Relaxed crystal structures

Ce2NpO6 (P-3m1), relaxed in r2SCAN:
{"group": "P-3m1", "cell": {"a": 3.845, "c": 9.393}, "sites": [["Np", "1a", 0, 0, 0], ["Ce", "2d", "1/3", "2/3", 0.3329], ["O", "2c", 0, 0, 0.2468], ["O", "2d", "1/3", "2/3", 0.0806], ["O", "2d", "1/3", "2/3", 0.584]]}

Ce3Np2O10 (R-3m), relaxed in r2SCAN:
{"group": "R-3m", "cell": {"a": 3.844, "c": 46.949}, "sites": [["Ce", "3a", 0, 0, 0], ["Ce", "6c", 0, 0, 0.2001], ["Np", "6c", 0, 0, 0.4], ["O", "6c", 0, 0, 0.0505], ["O", "6c", 0, 0, 0.1499], ["O", "6c", 0, 0, 0.2506], ["O", "6c", 0, 0, 0.3505], ["O", "6c", 0, 0, 0.4493]]}

Ce2UO6 (P-3m1), relaxed in r2SCAN:
{"group": "P-3m1", "cell": {"a": 3.891, "c": 9.321}, "sites": [["U", "1a", 0, 0, 0], ["Ce", "2d", "1/3", "2/3", 0.334], ["O", "2c", 0, 0, 0.2278], ["O", "2d", "1/3", "2/3", 0.0669], ["O", "2d", "1/3", "2/3", 0.588]]}

Ce3Th2O10 (R-3m), relaxed in r2SCAN:
{"group": "R-3m", "cell": {"a": 3.899, "c": 47.578}, "sites": [["Ce", "3a", 0, 0, 0], ["Ce", "6c", 0, 0, 0.1991], ["Th", "6c", 0, 0, 0.4004], ["O", "6c", 0, 0, 0.0497], ["O", "6c", 0, 0, 0.1504], ["O", "6c", 0, 0, 0.2489], ["O", "6c", 0, 0, 0.3495], ["O", "6c", 0, 0, 0.4514]]}
